Relaxed surfaces of ErMo6Se8 (R-3)

Miller indices refer to the conventional cell with roughly a = 9.5 Å, c = 11.9 Å. A slab's termination, or an adsorbate's site, needn't be the most stable one. Unless it was free, the lattice is the bulk crystal's, which may come from another functional.

A (10-11) slab (4 Er, 24 Mo and 32 Se atoms), relaxed in r2SCAN with the first 22 atoms held:
60
Lattice="6.7422 0 0 0.1095 13.4839 0 0 0 28.7634" pbc="T T F"
Se 5.967 1.687 11.9
Se 6.021 8.429 11.9
Se 2.53 0.865 12.729
Se 2.585 7.606 12.729
Mo 3.951 3.023 12.79
Se 5.237 5.194 12.793
Mo 4.006 9.765 12.79
Se 5.291 11.936 12.793
Se 1.735 4.308 13.558
Se 1.79 11.05 13.558
Er 0.055 0.054 14.382
Er 0.11 6.796 14.382
Se 5.171 2.543 15.205
Se 5.226 9.285 15.205
Se 1.67 1.656 15.971
Mo 2.956 3.828 15.973
Se 4.376 5.986 16.034
Se 1.725 8.398 15.971
Mo 3.01 10.57 15.973
Se 4.431 12.728 16.034
Se 0.94 5.164 16.864
Se 0.995 11.905 16.864
Se 5.057 2.719 8.333
Se 5.101 9.357 8.423
Se 1.808 1.807 8.825
Se 1.629 8.347 9.168
Mo 2.982 10.416 9.213
Se 4.184 12.658 9.206
Mo 2.992 3.933 9.271
Se 4.373 6.016 9.356
Er 6.342 0.579 9.482
Se 0.934 11.682 9.996
Se 0.916 5.109 10.083
Mo 3.766 1.692 10.438
Mo 3.855 8.388 10.485
Mo 5.247 3.952 10.625
Mo 5.246 10.65 10.61
Mo 1.677 2.935 11.317
Mo 1.692 9.584 11.386
Mo 3.06 5.195 11.521
Mo 3.081 11.888 11.5
Mo 3.847 1.656 17.242
Mo 3.935 8.446 17.264
Mo 5.23 3.916 17.447
Mo 5.324 10.751 17.377
Mo 1.659 2.899 18.139
Mo 1.77 9.684 18.153
Mo 3.14 5.159 18.325
Mo 3.161 11.946 18.279
Se 5.991 1.741 18.681
Se 6.082 8.653 18.767
Er 0.565 6.272 19.282
Se 2.534 0.835 19.408
Mo 3.915 2.918 19.492
Se 2.832 7.677 19.558
Mo 4.034 9.918 19.55
Se 5.387 11.988 19.595
Se 5.098 5.044 19.939
Se 1.915 10.977 20.34
Se 1.85 4.131 20.431

A (11-20) slab (3 Er, 18 Mo and 24 Se atoms), relaxed in r2SCAN:
45
Lattice="6.7422 0 0 0.1095 9.5729 0 0 0 30.7843" pbc="T T F"
Se 4.294 5.357 7.586
Se 0.984 5.173 8.672
Mo 3.065 3.733 9.061
Se 5.2 2.276 9.432
Mo 3.096 6.281 9.615
Mo 5.278 4.841 9.929
Se 5.243 7.396 10.398
Se 1.743 2.119 10.473
Er 6.529 0.176 11.116
Mo 1.737 4.653 11.151
Mo 3.887 3.144 11.499
Se 1.817 7.275 11.622
Mo 4.021 5.806 12.059
Se 4.169 0.629 12.409
Se 6.037 4.219 12.439
Se 0.817 0.637 13.636
Se 2.614 4.21 13.564
Mo 2.937 8.595 13.848
Se 5.161 7.141 14.155
Mo 3.004 1.648 14.546
Mo 5.134 0.096 14.743
Se 5.193 2.541 15.433
Er 0.055 4.786 15.392
Se 1.659 7.032 15.351
Mo 1.718 9.477 16.041
Mo 3.848 7.925 16.239
Se 1.691 2.432 16.629
Mo 3.915 0.978 16.937
Se 6.035 8.936 17.149
Se 4.238 5.363 17.22
Se 0.815 5.354 18.346
Se 2.683 8.944 18.375
Mo 2.831 3.767 18.725
Se 5.035 2.298 19.162
Mo 2.965 6.429 19.286
Mo 5.115 4.919 19.633
Er 0.323 9.397 19.669
Se 5.109 7.454 20.311
Se 1.609 2.177 20.386
Mo 1.573 4.732 20.856
Mo 3.755 3.292 21.169
Se 1.651 7.297 21.353
Mo 3.786 5.84 21.723
Se 5.868 4.4 22.112
Se 2.558 4.216 23.199

A (01-12) slab (3 Er, 18 Mo and 24 Se atoms), relaxed in r2SCAN:
45
Lattice="6.7422 0 0 0 9.496 0 0 0 29.9129" pbc="T T F"
Se 4.967 0.006 7.496
Se 1.592 8.375 7.671
Mo 2.852 0.909 8.555
Mo 3.675 8.046 9.082
Se 0.679 1.926 9.515
Se 4.065 3.023 9.509
Mo 4.994 0.642 9.983
Mo 1.439 8.885 10.185
Er 0.18 4.573 10.515
Se 5.752 7.602 10.52
Se 2.333 6.462 10.648
Mo 2.728 1.537 11.149
Mo 3.622 8.586 11.718
Se 5.019 4.721 12.391
Se 4.934 1.14 12.555
Se 1.553 3.5 12.609
Se 1.43 9.479 12.654
Mo 2.85 5.625 13.316
Mo 3.787 3.202 13.996
Se 4.132 7.752 14.293
Se 0.7 6.574 14.378
Mo 5.025 5.384 14.822
Er 6.633 0 14.956
Mo 1.498 4.112 15.091
Se 5.824 2.922 15.535
Se 2.391 1.744 15.62
Mo 2.736 6.294 15.917
Mo 3.673 3.871 16.596
Se 5.093 0.017 17.259
Se 4.97 5.996 17.304
Se 1.59 8.356 17.358
Se 1.504 4.775 17.522
Mo 2.901 0.91 18.195
Mo 3.795 7.959 18.764
Se 4.19 3.035 19.265
Se 0.771 1.894 19.393
Er 6.343 4.923 19.398
Mo 5.084 0.611 19.728
Mo 1.529 8.854 19.93
Se 2.459 6.473 20.404
Se 5.844 7.57 20.398
Mo 2.848 1.45 20.831
Mo 3.671 8.587 21.358
Se 4.931 1.121 22.242
Se 1.556 9.49 22.417

A (11-23) slab (4 Er, 24 Mo and 32 Se atoms), relaxed in r2SCAN with the first 27 atoms held:
60
Lattice="6.7422 0 0 -0.0548 15.0268 0 0 0 29.1507" pbc="T T F"
Mo 3.687 1.198 11.865
Se 0.721 9.103 11.92
Se 5.007 3.409 11.979
Se 1.505 2.33 12.436
Mo 3.787 5.788 12.614
Mo 5.042 8.125 12.777
Mo 1.481 6.975 13.349
Mo 2.737 9.312 13.512
Se 5.018 12.769 13.69
Se 1.516 11.691 14.147
Se 5.802 5.997 14.206
Mo 2.836 13.902 14.261
Se 4.157 1.209 14.573
Er 6.633 3.049 14.575
Se 2.366 4.89 14.578
Se 0.721 0.102 14.945
Mo 3.633 7.224 14.89
Se 4.952 9.434 15.004
Se 1.451 8.356 15.461
Mo 3.732 11.813 15.639
Mo 4.987 14.15 15.802
Mo 1.426 13 16.374
Mo 2.737 0.311 16.536
Se 5.018 3.768 16.714
Se 1.516 2.69 17.172
Se 5.748 12.022 17.231
Mo 2.836 4.9 17.285
Se 5.003 0.599 7.596
Se 1.575 14.593 8.16
Mo 2.869 1.811 8.286
Se 4.044 4.081 8.489
Se 0.714 3.016 8.96
Mo 3.674 14.793 9.576
Mo 5.039 2.062 9.702
Mo 1.48 0.937 10.325
Mo 2.764 3.31 10.507
Se 5.048 6.762 10.61
Se 1.643 5.726 11.09
Se 5.746 14.861 11.076
Mo 2.937 7.887 11.296
Se 4.124 10.215 11.489
Se 2.314 13.813 11.532
Er 0.041 11.947 11.869
Er 6.419 9.145 17.281
Se 4.155 7.333 17.533
Se 2.362 10.894 17.65
Mo 3.584 13.189 17.832
Se 0.698 6.279 18
Se 4.82 0.404 18.124
Se 1.444 14.109 18.661
Mo 3.749 2.911 18.77
Mo 5.016 5.267 18.806
Er 0.425 1.404 19.273
Mo 1.471 4.225 19.49
Mo 2.782 6.452 19.487
Se 5.753 3.332 20.466
Se 2.462 2.211 20.932
Mo 3.607 4.548 20.911
Se 4.857 6.769 20.903
Se 1.491 5.751 21.555

A (21-31) slab (4 Er, 24 Mo and 32 Se atoms), relaxed in r2SCAN with the first 29 atoms held:
60
Lattice="6.7422 0 0 0.1643 15.1239 0 0 0 29.6308" pbc="T T F"
Se 5.967 3.409 11.866
Mo 3.951 5.002 12.068
Se 1.735 6.494 12.182
Se 1.725 11.231 12.518
Mo 5.316 13.917 12.736
Mo 3 0.335 12.978
Se 2.53 3.042 12.975
Mo 3.907 11.808 13.648
Se 4.376 9.1 13.651
Mo 1.755 13.35 13.889
Se 5.182 0.911 14.107
Se 5.171 5.649 14.443
Mo 2.956 7.141 14.558
Er 0.055 3.054 14.815
Se 0.94 8.734 14.759
Se 6.076 12.498 14.871
Mo 4.06 14.09 15.073
Se 1.681 0.459 15.188
Se 1.67 5.196 15.524
Mo 5.261 7.882 15.742
Mo 3.109 9.424 15.983
Se 2.64 12.131 15.98
Se 4.322 3.065 16.656
Mo 3.852 5.773 16.653
Mo 1.7 7.315 16.895
Se 5.291 10 17.112
Se 5.28 14.737 17.449
Mo 2.901 1.106 17.563
Se 0.885 2.699 17.765
Se 4.303 6.332 7.762
Se 5.087 2.796 8.212
Mo 3.033 4.298 8.502
Se 0.929 5.723 8.696
Se 1.839 2.186 9.023
Mo 5.245 4.926 9.713
Mo 3.053 6.366 9.979
Er 6.38 1.376 10.17
Mo 3.783 2.769 10.545
Se 4.291 15.092 10.585
Mo 1.681 4.279 10.768
Se 5.214 7.076 11.075
Se 5.21 11.692 11.373
Mo 3.069 13.143 11.615
Se 1.013 14.602 11.731
Er 6.666 9.112 12.26
Er 0.357 12.125 17.391
Se 6.005 6.547 17.883
Mo 3.974 8.037 18.026
Se 1.827 9.545 18.248
Se 1.855 14.177 18.629
Mo 5.203 1.896 18.777
Mo 3.046 3.402 18.997
Se 2.628 6.102 18.967
Mo 4.022 14.963 19.699
Mo 1.665 1.281 19.905
Se 5.264 3.963 20.237
Se 5.976 0.583 20.947
Mo 3.868 2.101 21.108
Se 1.788 3.46 21.239
Se 2.705 0.022 21.944

A (2-1-13) slab (4 Er, 24 Mo and 32 Se atoms), relaxed in r2SCAN with the first 29 atoms held:
60
Lattice="6.7422 0 0 0.0548 15.0268 0 0 0 29.7237" pbc="T T F"
Mo 3.065 11.733 11.928
Mo 3.961 9.236 12.09
Se 5.346 5.38 12.723
Se 1.845 4.244 13.009
Se 4.486 13.634 12.951
Mo 5.371 11.23 13.23
Se 1.049 12.527 13.323
Se 6.131 8.671 13.376
Mo 1.81 9.968 13.469
Se 5.28 1.928 13.69
Se 2.694 7.564 13.748
Se 1.779 0.792 13.976
Mo 3.219 11.963 14.609
Mo 4.115 9.465 14.771
Er 0.219 6.098 14.862
Mo 3.065 2.732 14.952
Mo 3.961 0.234 15.115
Se 5.401 11.405 15.748
Se 4.486 4.633 15.975
Se 1.9 10.269 16.034
Mo 5.371 2.229 16.255
Se 1.049 3.526 16.347
Se 6.186 14.696 16.401
Mo 1.81 0.967 16.493
Se 5.335 7.953 16.714
Se 2.749 13.589 16.773
Se 1.834 6.817 17.001
Mo 3.219 2.961 17.634
Mo 4.115 0.464 17.796
Se 5.172 4.579 7.629
Se 1.818 3.354 7.876
Mo 3.071 5.327 8.836
Mo 3.937 2.978 9.162
Se 4.236 7.433 9.715
Se 1.003 6.163 10.008
Mo 5.299 5.027 10.16
Se 6.123 2.436 10.381
Mo 1.801 3.703 10.446
Se 5.211 11.034 10.636
Er 6.483 8.448 10.707
Se 1.923 9.91 10.735
Se 2.749 1.303 10.774
Mo 3.142 5.831 11.522
Mo 4.065 3.343 11.799
Er 0.006 0.285 12.073
Er 0.451 11.968 17.643
Mo 3.12 8.827 17.933
Mo 4.03 6.308 18.154
Se 5.43 2.309 18.807
Se 2.022 1.141 19.035
Se 4.46 10.807 19.014
Mo 5.387 8.367 19.283
Se 1.079 9.749 19.36
Se 6.162 5.871 19.547
Mo 1.85 7.102 19.517
Se 2.804 4.7 19.762
Mo 3.26 9.117 20.589
Mo 4.097 6.681 20.797
Se 5.364 8.609 21.852
Se 1.999 7.503 22.043
